Relaxed structures from a DFT study of interstitial H in amorphous In-Ga-Zn oxide (In:Ga:Zn = 1:4:1)

They can include metastable forms and reference structures, such as a clean host or a free molecule. Learned potentials proposed many of the starting structures, and made any amorphous part.

A periodic cell (Ga48HIn12O102Zn12, charge +1), relaxed in HSE06:
175
Lattice="12.9534 0 0 0 12.9534 0 0 0 12.9534" pbc="T T T"
Ga 8.208 7.363 0.009
O 3.675 12.14 0.008
O 12.181 5.243 0.052
O 4.676 5.426 0.123
H 12.105 1.891 0.24
O 1.717 8.98 0.336
Ga 0.241 10.047 0.364
O 8.789 9.104 0.562
O 9.89 6.519 0.767
O 2.635 3.415 0.901
Ga 2.853 5.351 1.089
O 7.319 6.398 1.39
Zn 10.552 8.279 1.379
O 1.274 0.234 1.519
Zn 7.312 10.004 1.512
In 7.188 1.779 1.603
O 5.901 3.384 1.7
O 10.179 3.719 1.731
Zn 5.452 6.713 1.732
Ga 9.666 12.456 1.658
O 9.166 1.285 1.872
O 12.618 2.586 1.931
In 2.9 11.933 1.892
In 12.357 4.648 1.978
Zn 2.817 8.606 1.972
O 3.577 6.767 2.108
O 0.572 10.763 2.073
O 11.335 0.09 2.204
In 1.788 2.094 2.408
O 1.367 5.292 2.364
O 3.728 10.221 2.444
O 8.265 11.534 2.369
Ga 10.853 2.02 2.498
In 9.198 5.446 2.608
O 6.338 8.925 2.833
O 3.544 0.75 2.865
Ga 12.893 12.39 2.92
O 11.21 8.87 3.034
O 1.487 8.071 3.28
O 6.572 0.787 3.362
Zn 6.102 4.372 3.395
O 11.259 5.626 3.425
O 8.902 7.319 3.569
In 0.098 9.435 3.74
Ga 1.85 6.374 3.771
Ga 4.913 1.408 3.864
O 7.992 4.156 3.898
Ga 7.137 7.647 3.883
Zn 4.912 9.842 3.911
Ga 7.683 12.317 3.932
O 1.01 0.525 4.015
O 5.857 6.291 3.97
O 1.661 3.113 4.239
O 4.718 3.203 4.15
O 11.163 2.067 4.322
Ga 10.028 8.534 4.384
O 12.297 11.34 4.389
O 3.217 5.608 4.796
Zn 0.114 2.062 4.872
O 6.581 11.168 4.85
O 9.144 12.784 4.95
Ga 3.175 3.777 4.975
O 9.226 10.033 5.03
Zn 2.59 12.829 5.03
Ga 11.826 6.1 5.08
O 4.036 8.423 5.137
O 3.61 11.105 5.239
O 0.707 6.254 5.32
Ga 4.604 6.697 5.363
O 4.397 0.804 5.571
Ga 10.148 1.282 5.614
O 11.17 7.754 5.618
Ga 8.028 3.838 5.725
O 7.279 8.165 5.673
O 1.06 9.666 5.696
Ga 2.885 9.565 6.038
Ga 7.543 9.96 6.062
Ga 0.123 11.25 6.062
Ga 10.005 11.429 6.111
O 11.364 4.919 6.383
In 5.224 11.905 6.385
O 9.19 2.545 6.495
O 8.475 5.441 6.508
O 6.623 2.941 6.561
O 1.363 12.497 6.56
O 3.507 3.228 6.691
O 12.689 2.082 6.789
O 10.839 0.086 6.863
Ga 5.047 2.053 6.896
O 5.411 6.081 6.905
O 11.549 10.586 6.855
Ga 1.301 6.201 7.101
O 5.944 10.068 7.097
O 8.679 10.856 7.328
O 6.397 0.436 7.441
In 7.227 6.897 7.35
Ga 12.294 3.743 7.457
In 11.66 8.694 7.502
O 1.03 4.447 7.648
Ga 0.715 0.765 7.724
O 2.994 6.466 7.655
In 10.014 5.606 7.901
O 2.93 9.418 7.883
In 7.895 1.794 8.052
O 0.165 7.311 8.056
Ga 2.415 3.327 8.194
O 4.266 11.986 8.25
O 10.165 7.647 8.401
Ga 4.503 5.463 8.47
O 4.462 1.703 8.648
Ga 10.998 0.177 8.807
O 7.304 8.449 8.788
O 12.797 12.518 8.802
O 1.548 1.881 8.873
O 11.255 4.259 8.889
Ga 6.173 9.887 8.879
O 9.126 0.211 8.998
O 5.971 4.25 8.985
Zn 3.31 7.848 9.02
O 8.292 6.122 9.145
Ga 3.336 10.708 9.086
Ga 8.578 11.393 9.093
Ga 5.558 0.096 9.166
O 8.624 3.318 9.344
O 3.467 4.165 9.392
O 12.455 9.533 9.565
O 6.814 11.49 9.578
Ga 8.873 8.006 9.726
O 11.486 1.77 9.763
O 4.724 6.724 9.828
Ga 0.196 7.855 9.849
Ga 4.957 2.971 9.87
Ga 7.493 4.685 9.922
O 6.647 1.577 10.004
Ga 10.304 3.182 10.104
O 4.737 9.69 10.067
O 9.139 9.923 10.143
Ga 12.945 11.218 10.174
O 2.083 11.44 10.187
Zn 0.359 2.14 10.44
O 1.924 8.065 10.378
O 11.059 11.985 10.467
O 4.743 12.729 10.828
O 12.388 6.528 10.873
O 1.211 3.688 11.259
Ga 2.975 12.629 11.284
O 9.486 7.419 11.402
Ga 7.585 1.493 11.548
O 10.051 4.442 11.453
O 6.656 5.082 11.508
O 1.987 1.192 11.634
O 9.438 1.677 11.583
Ga 5.347 6.48 11.56
Ga 10.636 0.305 11.72
O 4.552 2.933 11.7
Ga 0.556 5.316 11.773
O 6.722 7.826 11.815
Ga 5.477 9.221 11.772
Ga 10.768 6.095 12.009
In 9.995 10.066 11.977
O 0.259 11.394 12.044
Ga 2.715 2.905 12.086
Ga 2.448 7.852 12.09
O 4.242 7.995 12.341
O 12.091 1.357 12.368
Ga 5.484 12.199 12.449
O 2.032 6.1 12.521
Zn 0.62 0.172 12.741
O 7.508 2.951 12.711
O 6.13 10.536 12.836
O 6.798 0.428 12.893
Zn 9.437 3.393 12.94
Ga 5.833 3.956 12.859
O 9.904 11.983 12.866
O 11.609 9.218 12.951

A periodic cell (Ga48HIn12O102Zn12, charge +1), relaxed in r2SCAN:
175
Lattice="12.9534 0 0 0 12.9534 0 0 0 12.9534" pbc="T T T"
Zn 9.474 3.268 0.009
O 12.353 4.699 0.023
O 3.659 12.039 0.03
O 4.709 5.453 0.126
O 1.747 9.054 0.375
Ga 0.285 10.16 0.381
O 8.856 9.116 0.503
O 10.139 6.504 0.731
O 2.64 3.473 0.904
Ga 2.909 5.386 1.124
O 7.435 6.375 1.31
Zn 10.619 8.328 1.316
Zn 7.356 10.003 1.451
O 1.265 0.265 1.568
In 7.18 1.78 1.615
Ga 9.679 12.485 1.643
O 5.891 3.397 1.703
O 10.282 3.723 1.71
Zn 5.539 6.764 1.711
O 9.193 1.325 1.828
In 2.878 11.928 1.927
Zn 2.87 8.623 2.006
O 3.657 6.815 2.102
O 0.623 10.799 2.129
O 11.369 0.098 2.182
O 12.721 2.607 2.187
In 12.437 4.634 2.151
O 8.268 11.543 2.332
In 1.871 2.116 2.45
O 1.4 5.383 2.398
Ga 10.92 2.011 2.478
In 9.235 5.441 2.549
O 3.792 10.233 2.452
O 6.364 8.873 2.741
O 3.606 0.798 2.78
O 11.235 8.885 3.008
Ga 12.919 12.43 2.972
O 1.545 8.115 3.335
O 6.578 0.798 3.387
Zn 6.104 4.375 3.388
O 11.264 5.662 3.473
O 8.935 7.311 3.53
In 0.107 9.458 3.768
Ga 4.91 1.43 3.874
O 8.008 4.139 3.853
O 5.891 6.292 3.929
Ga 1.843 6.417 3.856
Ga 7.176 7.646 3.854
Zn 4.976 9.848 3.898
Ga 7.667 12.296 3.906
O 1.05 0.544 4.082
O 4.721 3.229 4.175
O 11.151 2.054 4.324
O 1.678 3.166 4.279
Ga 10.053 8.529 4.357
O 12.274 11.371 4.429
O 3.235 5.638 4.81
O 6.546 11.127 4.796
Zn 0.107 2.116 4.859
O 9.116 12.769 4.934
Ga 3.188 3.808 5.032
O 9.21 10.017 4.993
O 4.065 8.453 5.119
Zn 2.559 12.825 5.112
Ga 11.814 6.092 5.151
O 3.573 11.118 5.243
Ga 4.637 6.724 5.321
O 0.699 6.267 5.393
O 4.356 0.823 5.572
Ga 10.132 1.268 5.598
O 11.161 7.761 5.637
O 7.25 8.155 5.642
Ga 8.031 3.826 5.689
O 1.035 9.66 5.737
Ga 2.877 9.563 6.034
Ga 7.522 9.944 6.045
Ga 0.099 11.256 6.113
Ga 9.995 11.406 6.078
O 11.359 4.88 6.425
In 5.203 11.915 6.368
O 9.193 2.544 6.49
O 6.617 2.929 6.524
O 8.468 5.44 6.468
O 1.36 12.471 6.639
O 10.839 0.054 6.82
O 12.698 2.086 6.786
O 3.506 3.269 6.756
Ga 5.03 2.067 6.912
O 5.384 6.059 6.872
O 11.519 10.57 6.886
O 5.905 10.063 7.061
Ga 1.272 6.182 7.189
In 7.197 6.879 7.327
O 8.649 10.842 7.297
O 6.351 0.441 7.442
Ga 12.272 3.705 7.548
In 11.644 8.682 7.543
O 1.012 4.427 7.728
O 2.97 6.48 7.697
Ga 0.671 0.768 7.763
In 9.976 5.58 7.913
O 2.893 9.405 7.887
In 7.879 1.787 8.036
O 0.105 7.265 8.162
O 4.225 11.987 8.237
Ga 2.393 3.29 8.278
Ga 4.47 5.451 8.449
O 10.136 7.636 8.429
O 4.417 1.704 8.663
O 7.255 8.463 8.744
Ga 10.951 0.137 8.758
O 12.751 12.479 8.807
O 5.949 4.228 8.937
Ga 6.103 9.885 8.851
O 9.083 0.175 8.963
O 1.505 1.847 8.952
O 11.271 4.336 8.977
O 8.236 6.132 9.124
Zn 3.315 7.867 9.057
Ga 3.276 10.725 9.073
Ga 8.52 11.368 9.069
Ga 5.499 0.095 9.181
O 8.621 3.36 9.287
O 3.462 4.175 9.437
O 11.432 1.797 9.505
O 6.756 11.482 9.565
Ga 8.804 8.015 9.707
O 12.405 9.532 9.674
O 4.743 6.724 9.804
Ga 4.95 2.971 9.884
Ga 7.454 4.679 9.888
Ga 0.149 7.86 9.94
O 6.627 1.579 9.995
Ga 10.281 3.141 10.082
O 4.677 9.675 10.051
O 9.079 9.904 10.132
Ga 12.934 11.251 10.238
O 2.035 11.414 10.212
O 1.898 7.993 10.413
Zn 0.276 2.054 10.523
O 11.005 11.927 10.476
O 4.676 12.726 10.841
O 12.387 6.527 11.078
O 1.296 3.674 11.16
O 9.425 7.351 11.358
Ga 2.896 12.593 11.365
Ga 7.567 1.481 11.543
O 9.421 1.685 11.49
O 10.108 4.374 11.497
O 6.658 5.083 11.487
Ga 5.347 6.489 11.541
Ga 10.698 0.356 11.691
O 2.009 1.196 11.737
O 4.589 2.93 11.723
Ga 0.678 5.275 11.714
O 6.719 7.85 11.78
Ga 5.463 9.243 11.753
Ga 10.704 6.072 11.926
In 10.088 10.186 11.89
O 12.077 1.497 12.11
Ga 2.746 2.889 12.1
Ga 2.438 7.895 12.137
O 0.279 11.544 12.106
O 4.241 8.003 12.329
Ga 5.454 12.195 12.451
O 1.995 6.149 12.605
O 7.527 2.946 12.716
H 12.142 3.768 12.777
O 6.163 10.541 12.808
O 9.904 12.059 12.845
Zn 0.436 0.416 12.878
O 6.776 0.428 12.894
Ga 5.856 3.966 12.858
Ga 8.226 7.409 12.895
O 11.667 9.304 12.919

A periodic cell (Ga48HIn12O102Zn12, charge +1), relaxed in HSE06:
175
Lattice="12.9534 0 0 0 12.9534 0 0 0 12.9534" pbc="T T T"
Zn 9.474 3.261 0.011
O 12.361 4.708 0.05
O 3.673 12.056 0.022
O 4.715 5.452 0.132
O 1.727 9.041 0.366
Ga 0.277 10.156 0.368
O 8.852 9.116 0.499
O 10.132 6.509 0.729
O 2.64 3.472 0.909
Ga 2.901 5.388 1.129
O 7.44 6.383 1.322
Zn 10.621 8.334 1.317
Zn 7.36 10.011 1.456
O 1.276 0.265 1.564
In 7.176 1.764 1.594
Ga 9.684 12.5 1.642
O 5.916 3.392 1.695
O 10.275 3.726 1.721
Zn 5.534 6.755 1.708
O 9.188 1.333 1.824
In 2.904 11.958 1.912
Zn 2.848 8.631 2.003
O 3.648 6.819 2.092
O 0.597 10.8 2.107
O 11.365 0.111 2.2
O 12.719 2.612 2.215
In 12.445 4.629 2.166
O 8.28 11.556 2.335
In 1.869 2.112 2.448
O 1.399 5.38 2.407
Ga 10.913 2.02 2.494
O 3.752 10.252 2.473
In 9.246 5.445 2.561
O 3.613 0.813 2.771
O 6.374 8.89 2.761
O 11.247 8.857 3.023
Ga 12.922 12.431 2.96
O 1.529 8.108 3.332
O 6.579 0.794 3.369
Zn 6.126 4.365 3.39
O 11.272 5.654 3.474
O 8.935 7.308 3.539
In 0.115 9.47 3.746
Ga 4.917 1.429 3.869
O 8.021 4.159 3.875
O 5.889 6.297 3.927
Ga 1.839 6.418 3.858
Ga 7.177 7.648 3.858
Zn 4.966 9.85 3.895
Ga 7.674 12.302 3.908
O 1.062 0.53 4.071
O 4.735 3.226 4.175
O 11.14 2.048 4.336
O 1.696 3.148 4.27
Ga 10.055 8.524 4.364
O 12.291 11.364 4.413
Zn 0.11 2.099 4.848
O 3.234 5.637 4.808
O 6.56 11.139 4.806
O 9.116 12.763 4.946
Ga 3.197 3.805 5.019
O 9.22 10.013 4.998
Ga 11.812 6.098 5.149
O 4.065 8.452 5.123
Zn 2.567 12.826 5.134
Ga 4.636 6.724 5.316
O 3.592 11.123 5.265
O 0.695 6.267 5.393
O 4.376 0.82 5.565
Ga 10.129 1.258 5.608
O 7.264 8.155 5.646
Ga 8.033 3.823 5.704
O 11.142 7.749 5.654
O 1.057 9.672 5.71
Ga 2.888 9.569 6.038
Ga 7.532 9.945 6.043
Ga 0.106 11.247 6.095
Ga 9.997 11.401 6.088
O 11.351 4.891 6.42
In 5.22 11.915 6.374
O 9.177 2.525 6.494
O 6.616 2.932 6.54
O 8.458 5.435 6.487
O 1.337 12.48 6.635
O 3.493 3.249 6.738
O 10.837 0.046 6.828
O 12.691 2.091 6.78
Ga 5.031 2.065 6.908
O 5.373 6.09 6.883
O 11.532 10.554 6.865
O 5.927 10.071 7.063
Ga 1.258 6.182 7.19
In 7.193 6.883 7.326
O 8.666 10.822 7.306
O 6.359 0.442 7.441
Ga 12.256 3.709 7.532
In 11.634 8.682 7.546
O 0.994 4.429 7.722
O 2.953 6.471 7.703
Ga 0.653 0.772 7.762
In 9.976 5.599 7.902
O 2.908 9.412 7.889
In 7.874 1.785 8.044
O 0.099 7.275 8.158
O 4.246 11.98 8.236
Ga 2.379 3.295 8.254
O 10.145 7.635 8.443
Ga 4.461 5.461 8.456
O 4.428 1.702 8.656
Ga 10.946 0.145 8.766
O 7.257 8.453 8.751
Ga 6.116 9.885 8.849
O 12.745 12.491 8.819
O 1.495 1.857 8.934
O 5.934 4.239 8.943
O 11.237 4.33 8.948
O 9.081 0.17 8.955
O 8.236 6.128 9.113
Zn 3.291 7.861 9.057
Ga 3.294 10.727 9.075
Ga 8.53 11.363 9.071
Ga 5.51 0.096 9.175
O 8.6 3.345 9.315
O 3.453 4.166 9.411
O 11.423 1.804 9.512
O 6.77 11.477 9.559
Ga 8.805 8.012 9.71
O 12.414 9.531 9.665
O 4.72 6.72 9.818
Ga 4.935 2.974 9.873
Ga 7.443 4.684 9.879
Ga 0.138 7.855 9.939
O 6.626 1.573 9.992
O 4.694 9.68 10.05
Ga 10.272 3.147 10.078
O 9.085 9.901 10.145
Ga 12.93 11.248 10.229
O 2.051 11.421 10.205
O 1.881 7.981 10.42
Zn 0.279 2.059 10.522
O 10.999 11.93 10.473
O 4.687 12.718 10.833
O 12.38 6.52 11.08
O 1.292 3.68 11.176
O 9.402 7.327 11.357
Ga 2.912 12.598 11.351
Ga 7.572 1.485 11.532
O 9.422 1.676 11.496
O 10.147 4.359 11.508
O 6.651 5.08 11.48
Ga 5.343 6.486 11.546
Ga 10.704 0.357 11.687
O 2.026 1.196 11.732
O 4.579 2.946 11.711
Ga 0.67 5.276 11.73
O 6.705 7.844 11.802
Ga 5.458 9.237 11.752
Ga 10.695 6.073 11.93
In 10.07 10.199 11.904
O 12.091 1.475 12.104
Ga 2.743 2.892 12.105
Ga 2.433 7.888 12.136
O 0.285 11.529 12.088
O 4.231 8.005 12.321
Ga 5.465 12.193 12.437
O 1.993 6.145 12.609
O 7.524 2.942 12.706
H 12.126 3.792 12.791
O 6.152 10.538 12.806
Zn 0.46 0.397 12.86
O 6.779 0.429 12.88
Ga 5.857 3.964 12.852
Ga 8.223 7.407 12.903
O 11.65 9.318 12.913
O 9.922 12.062 12.852

A periodic cell (Ga48HIn12O102Zn12, charge +1), relaxed in r2SCAN:
175
Lattice="12.9534 0 0 0 12.9534 0 0 0 12.9534" pbc="T T T"
O 12.163 5.157 0.001
O 3.656 12.087 0.05
O 4.708 5.418 0.155
O 1.742 8.974 0.352
Ga 0.295 10.09 0.4
O 8.815 9.156 0.507
O 9.947 6.581 0.728
O 2.629 3.407 0.91
Ga 2.902 5.34 1.092
Zn 10.565 8.35 1.326
O 7.368 6.413 1.357
Zn 7.266 9.952 1.451
Ga 9.531 12.373 1.512
O 1.129 0.219 1.571
In 7.278 1.797 1.63
O 5.912 3.354 1.714
O 10.077 3.798 1.662
Zn 5.49 6.769 1.75
O 9.35 1.222 1.871
In 2.829 11.87 1.912
In 12.416 4.713 1.952
Zn 2.833 8.605 1.994
O 12.573 2.634 2.14
O 3.603 6.769 2.135
O 0.752 10.692 2.164
O 11.204 11.95 2.241
O 8.116 11.542 2.29
In 1.769 2.092 2.421
O 1.416 5.289 2.37
O 3.799 10.194 2.422
Ga 10.769 2.293 2.516
In 9.143 5.508 2.532
H 11.097 11.045 2.621
O 3.506 0.73 2.832
O 6.315 8.844 2.771
O 11.16 9.132 2.954
Ga 0.022 12.293 2.985
O 1.497 8.046 3.298
O 6.579 0.811 3.361
Zn 6.076 4.357 3.389
O 11.256 5.65 3.391
O 8.927 7.346 3.563
Ga 4.883 1.4 3.825
O 7.992 4.112 3.846
Ga 1.907 6.356 3.787
Ga 7.15 7.637 3.881
In 0.091 9.339 3.881
Zn 4.928 9.823 3.912
Ga 7.618 12.277 3.905
O 5.886 6.264 3.966
O 0.989 0.521 4.06
O 4.688 3.191 4.14
O 11.124 1.913 4.27
O 1.641 3.114 4.262
Ga 10.051 8.582 4.326
O 12.376 11.291 4.478
O 3.249 5.58 4.816
O 6.512 11.111 4.807
Zn 0.075 2.074 4.858
O 9.066 12.738 4.933
Ga 3.159 3.749 5.015
O 9.188 10.025 5.001
Ga 11.86 6.085 5.053
O 4.038 8.403 5.131
Zn 2.562 12.821 5.06
O 3.554 11.08 5.237
O 0.74 6.22 5.324
Ga 4.628 6.68 5.365
O 4.369 0.79 5.545
O 11.347 7.854 5.453
Ga 10.07 1.233 5.585
Ga 7.996 3.825 5.687
O 7.237 8.152 5.661
O 1.036 9.6 5.836
Ga 2.888 9.529 6.067
Ga 7.496 9.941 6.057
Ga 9.972 11.395 6.102
Ga 0.133 11.233 6.187
O 11.372 4.917 6.36
In 5.174 11.893 6.382
O 9.176 2.541 6.458
O 6.595 2.924 6.53
O 8.461 5.434 6.455
O 1.387 12.496 6.616
O 3.484 3.199 6.733
O 10.816 0.047 6.8
O 12.681 2.075 6.769
Ga 5.024 2.029 6.903
O 5.418 6.025 6.895
O 11.505 10.569 6.89
Ga 1.322 6.173 7.115
O 5.888 10.047 7.082
In 7.218 6.878 7.347
O 8.617 10.849 7.297
O 6.349 0.428 7.438
Ga 12.297 3.73 7.472
In 11.696 8.661 7.483
O 1.042 4.422 7.657
O 3.012 6.465 7.671
Ga 0.692 0.78 7.761
In 9.982 5.559 7.884
O 2.938 9.39 7.908
In 7.871 1.783 8.033
O 0.168 7.269 8.073
Ga 2.395 3.284 8.267
O 10.104 7.647 8.272
O 4.228 11.98 8.26
Ga 4.501 5.433 8.47
Ga 10.968 0.122 8.733
O 4.429 1.69 8.67
O 12.766 12.452 8.749
O 7.273 8.45 8.764
O 11.287 4.305 8.902
Ga 6.127 9.874 8.869
O 9.096 0.177 8.958
O 1.478 1.871 8.963
O 5.976 4.224 8.979
Zn 3.36 7.841 9.048
O 8.277 6.127 9.137
Ga 3.298 10.703 9.103
Ga 8.532 11.373 9.071
Ga 5.515 0.083 9.189
O 8.629 3.358 9.236
O 3.469 4.157 9.426
O 11.424 1.771 9.525
O 12.455 9.519 9.585
O 6.769 11.478 9.573
Ga 8.868 8.009 9.675
O 4.762 6.7 9.828
Ga 4.962 2.958 9.891
Ga 7.498 4.677 9.92
Ga 0.227 7.856 9.858
O 6.638 1.568 10.006
Ga 10.288 3.158 10.037
O 4.701 9.662 10.068
O 9.114 9.903 10.085
Ga 12.942 11.223 10.205
O 2.049 11.431 10.206
O 1.956 8.06 10.386
O 11.035 11.901 10.43
Zn 0.231 2.085 10.558
O 12.414 6.533 10.886
O 4.708 12.718 10.861
O 1.234 3.671 11.219
O 9.519 7.44 11.345
Ga 2.926 12.601 11.35
O 10.004 4.481 11.36
O 9.426 1.72 11.464
O 6.676 5.057 11.519
Ga 10.671 0.348 11.608
Ga 7.581 1.465 11.551
Ga 5.368 6.462 11.57
O 2.008 1.179 11.731
O 4.572 2.92 11.725
Ga 0.577 5.28 11.753
O 6.739 7.825 11.795
Ga 5.47 9.211 11.761
In 10.076 10.131 11.87
Ga 10.786 6.098 11.959
O 12.068 1.393 12.112
Ga 2.716 2.885 12.087
Ga 2.458 7.835 12.107
O 0.286 11.446 12.092
O 4.26 7.966 12.356
O 2.037 6.083 12.539
Ga 5.465 12.2 12.485
O 7.545 2.926 12.736
O 9.758 12.067 12.704
Zn 0.462 0.316 12.791
Zn 9.493 3.38 12.829
O 6.126 10.526 12.818
O 6.814 0.416 12.923
Ga 5.848 3.93 12.874
Ga 8.252 7.405 12.908
O 11.65 9.285 12.94

A periodic cell (Ga48HIn12O102Zn12, charge +1), relaxed in HSE06:
175
Lattice="12.9534 0 0 0 12.9534 0 0 0 12.9534" pbc="T T T"
O 12.182 5.188 0.036
O 3.688 12.057 0
O 4.694 5.41 0.121
O 1.733 8.968 0.329
Ga 0.276 10.06 0.34
O 8.818 9.127 0.511
O 9.922 6.544 0.74
O 2.62 3.418 0.893
Ga 2.87 5.348 1.082
Zn 10.574 8.313 1.342
O 7.35 6.412 1.364
O 1.21 0.211 1.549
Zn 7.299 9.961 1.459
Ga 9.562 12.438 1.537
In 7.215 1.779 1.584
O 5.914 3.369 1.688
O 10.125 3.767 1.682
Zn 5.47 6.703 1.695
O 9.258 1.286 1.816
In 2.928 11.944 1.878
In 12.396 4.663 1.966
Zn 2.82 8.6 1.971
O 3.6 6.769 2.091
O 0.619 10.705 2.087
O 12.595 2.596 2.164
O 8.184 11.551 2.297
In 1.805 2.1 2.403
O 1.389 5.296 2.363
Ga 10.783 2.212 2.522
O 3.724 10.222 2.453
O 11.189 12.668 2.544
In 9.172 5.475 2.554
O 3.589 0.8 2.731
O 6.341 8.913 2.814
Ga 0.094 12.316 2.95
O 11.22 8.866 3.025
O 1.514 8.052 3.303
O 6.599 0.806 3.354
Zn 6.099 4.353 3.383
O 11.252 5.602 3.405
H 10.854 12.507 3.445
O 8.898 7.308 3.56
Ga 4.907 1.408 3.826
Ga 1.853 6.352 3.791
In 0.105 9.387 3.77
O 7.995 4.123 3.867
O 5.865 6.27 3.948
Ga 7.133 7.634 3.865
Zn 4.909 9.815 3.902
Ga 7.666 12.296 3.904
O 1.077 0.506 4.049
O 1.668 3.107 4.234
O 4.715 3.194 4.153
O 11.117 1.988 4.314
Ga 10.041 8.499 4.372
O 12.375 11.319 4.428
Zn 0.098 2.067 4.826
O 3.223 5.586 4.799
O 6.582 11.155 4.835
O 9.213 12.718 4.83
Ga 3.172 3.755 4.995
O 9.222 9.995 5.008
Ga 11.821 6.05 5.068
O 4.048 8.401 5.128
Zn 2.584 12.803 5.127
O 3.598 11.077 5.25
O 0.7 6.217 5.325
Ga 4.614 6.673 5.341
O 4.385 0.779 5.527
Ga 10.108 1.242 5.622
O 11.185 7.72 5.6
Ga 7.995 3.812 5.699
O 7.26 8.138 5.655
O 1.063 9.614 5.733
Ga 2.895 9.525 6.045
Ga 7.528 9.927 6.045
Ga 0.146 11.202 6.126
Ga 9.999 11.366 6.105
O 11.343 4.861 6.354
In 5.217 11.883 6.375
O 9.141 2.5 6.472
O 6.588 2.923 6.543
O 8.449 5.414 6.478
O 1.359 12.469 6.626
O 3.465 3.176 6.707
O 10.804 0.025 6.826
O 12.675 2.053 6.75
O 11.541 10.534 6.848
Ga 5.018 2.026 6.889
O 5.394 6.047 6.89
Ga 1.286 6.16 7.113
O 5.925 10.041 7.068
In 7.205 6.868 7.334
O 8.653 10.83 7.301
O 6.359 0.423 7.421
Ga 12.269 3.699 7.467
In 11.658 8.648 7.505
O 1.008 4.408 7.645
O 2.978 6.436 7.662
Ga 0.664 0.761 7.757
In 9.993 5.591 7.862
O 2.933 9.386 7.885
In 7.857 1.775 8.048
O 0.156 7.275 8.07
Ga 2.371 3.28 8.233
O 4.249 11.957 8.235
O 10.121 7.632 8.357
Ga 4.482 5.429 8.459
O 4.434 1.672 8.647
Ga 10.944 0.13 8.759
O 7.274 8.425 8.761
O 12.746 12.469 8.782
O 1.465 1.867 8.935
O 11.249 4.301 8.879
Ga 6.14 9.859 8.853
O 9.074 0.169 8.951
O 5.951 4.22 8.97
Zn 3.312 7.821 9.024
O 8.267 6.104 9.118
Ga 3.312 10.69 9.082
Ga 8.547 11.355 9.076
Ga 5.526 0.069 9.161
O 8.598 3.312 9.301
O 3.454 4.136 9.39
O 11.406 1.784 9.527
O 12.443 9.506 9.583
O 6.782 11.461 9.551
Ga 8.843 7.976 9.704
O 4.728 6.691 9.816
Ga 4.94 2.946 9.865
Ga 7.475 4.668 9.899
Ga 0.198 7.835 9.861
O 6.627 1.55 9.992
Ga 10.284 3.171 10.038
O 4.717 9.66 10.051
O 9.092 9.884 10.123
Ga 12.926 11.209 10.183
O 2.066 11.424 10.181
O 1.928 8.05 10.378
O 10.991 11.895 10.412
Zn 0.236 2.081 10.543
O 4.727 12.702 10.828
O 12.397 6.508 10.886
O 1.226 3.668 11.225
Ga 2.952 12.594 11.308
O 10.048 4.423 11.407
O 9.489 7.386 11.364
Ga 7.585 1.461 11.523
O 9.427 1.641 11.519
O 6.661 5.056 11.495
Ga 5.356 6.457 11.546
Ga 10.71 0.317 11.626
O 2.046 1.167 11.716
O 4.56 2.922 11.698
Ga 5.477 9.196 11.743
Ga 0.566 5.275 11.763
O 6.732 7.808 11.789
In 10.06 10.082 11.895
Ga 10.776 6.064 11.986
O 12.115 1.356 12.092
Ga 2.712 2.887 12.075
Ga 2.455 7.829 12.088
O 0.272 11.425 12.052
O 4.253 7.968 12.327
Ga 5.491 12.173 12.434
O 2.03 6.084 12.522
O 7.521 2.914 12.7
Zn 0.519 0.287 12.766
Ga 5.839 3.93 12.841
O 6.14 10.508 12.803
O 10.01 11.993 12.828
O 6.827 0.389 12.889
Zn 9.491 3.315 12.863
Ga 8.241 7.375 12.92
O 11.639 9.232 12.921
